Relaxed surfaces of Ca2Hf2Al2O9 (Pbcn)

Miller indices refer to the conventional cell with roughly a = 9.1 Å, b = 5.5 Å, c = 15.3 Å. A slab's termination, or an adsorbate's site, needn't be the most stable one. Unless it was free, the lattice is the bulk crystal's, which may come from another functional.

A (001) slab (8 Al, 8 Ca, 8 Hf and 36 O atoms), relaxed in r2SCAN:
60
Lattice="5.5304 0 0 0 9.0742 0 0 0 29.9236" pbc="T T F"
O 2.826 4.615 7.806
O 0.103 3.015 7.906
O 2.952 1.407 8.039
Hf 1.945 3.199 8.664
Ca 4.689 5.042 8.861
Hf 4.636 1.68 9.01
Ca 2.124 8.611 9.268
O 1.005 1.395 9.941
O 3.771 3.126 10.027
O 0.485 6.982 10.017
O 4.134 0.039 10.142
O 3.227 6.576 10.119
O 1.195 4.336 10.227
Al 1.715 5.91 10.746
Al 4.54 7.546 10.788
Al 1.047 1.437 11.694
Al 3.797 3.125 11.785
O 5.076 2.054 12.347
O 1.509 8.944 12.307
O 2.312 2.454 12.388
O 4.253 4.654 12.422
O 1.75 6.043 12.542
O 4.53 7.55 12.555
Ca 3.539 0.54 13.386
Ca 0.781 3.999 13.367
Hf 0.799 7.672 13.713
Hf 3.553 5.952 13.77
O 5.386 6.041 14.633
O 2.614 7.616 14.621
O 5.436 0.018 14.925
O 2.671 4.555 14.998
O 2.621 1.504 15.291
O 5.379 3.079 15.303
Hf 0.788 1.415 16.153
Hf 3.564 3.135 16.211
Ca 0.774 5.077 16.537
Ca 3.546 8.536 16.557
O 4.515 1.506 17.381
O 1.764 3.013 17.368
O 1.487 0.116 17.502
O 5.077 6.991 17.536
O 4.274 4.407 17.617
O 2.311 6.591 17.576
Al 1.032 7.662 18.139
Al 3.812 5.974 18.23
Al 1.775 3.009 19.136
Al 4.48 1.373 19.177
O 3.96 8.873 19.696
O 0.462 2.039 19.805
O 1.369 4.576 19.782
O 3.25 2.445 19.906
O 1.006 7.663 19.897
O 3.77 5.932 19.983
Ca 4.889 4.074 20.656
Hf 1.87 6.217 20.914
Ca 1.924 0.505 21.063
Hf 4.71 7.736 21.259
O 0.187 5.944 21.885
O 2.869 7.552 22.017
O 0.061 0.078 22.117

A (001) slab with F added as an adsorbate (8 Al, 8 Ca, 1 F, 8 Hf and 36 O atoms, net moment 1 μB), relaxed in r2SCAN with the first 45 atoms held:
61
Lattice="5.5304 0 0 0 9.0742 0 0 0 29.9236" pbc="T T F"
O 2.826 4.615 6.556
O 0.103 3.015 6.656
O 2.952 1.407 6.789
Hf 1.945 3.199 7.414
Ca 4.689 5.042 7.611
Hf 4.636 1.68 7.76
Ca 2.124 8.611 8.018
O 1.005 1.395 8.691
O 3.771 3.126 8.777
O 0.485 6.982 8.767
O 4.134 0.039 8.892
O 3.227 6.576 8.869
O 1.195 4.336 8.977
Al 1.715 5.91 9.496
Al 4.54 7.546 9.538
Al 1.047 1.437 10.444
Al 3.797 3.125 10.535
O 5.076 2.054 11.097
O 2.312 2.454 11.138
O 1.509 8.944 11.057
O 4.253 4.654 11.172
O 1.75 6.043 11.292
O 4.53 7.55 11.305
Ca 3.539 0.54 12.136
Ca 0.781 3.999 12.117
Hf 3.553 5.952 12.52
Hf 0.799 7.672 12.463
O 5.386 6.041 13.383
O 2.614 7.616 13.371
O 5.436 0.018 13.675
O 2.671 4.555 13.748
O 2.621 1.504 14.041
O 5.379 3.079 14.053
Hf 0.788 1.415 14.903
Hf 3.564 3.135 14.961
Ca 0.774 5.077 15.287
Ca 3.546 8.536 15.307
O 4.515 1.506 16.131
O 1.764 3.013 16.118
O 1.487 0.116 16.252
O 2.311 6.591 16.326
O 5.077 6.991 16.286
O 4.274 4.407 16.367
Al 1.032 7.662 16.889
Al 3.812 5.974 16.98
Al 4.491 1.491 17.902
Al 1.722 3.109 17.895
O 1.255 4.676 18.487
O 4.06 8.988 18.502
O 0.452 2.095 18.595
O 3.21 2.49 18.606
O 3.805 6.033 18.721
O 1.026 7.609 18.663
Ca 2.003 0.483 19.586
Ca 4.758 4.1 19.617
Hf 1.919 6.053 19.847
Hf 4.691 7.621 19.889
O 0.155 6.05 20.733
O 2.886 7.648 20.692
O 0.02 0.217 20.809
F 2.896 4.569 20.858
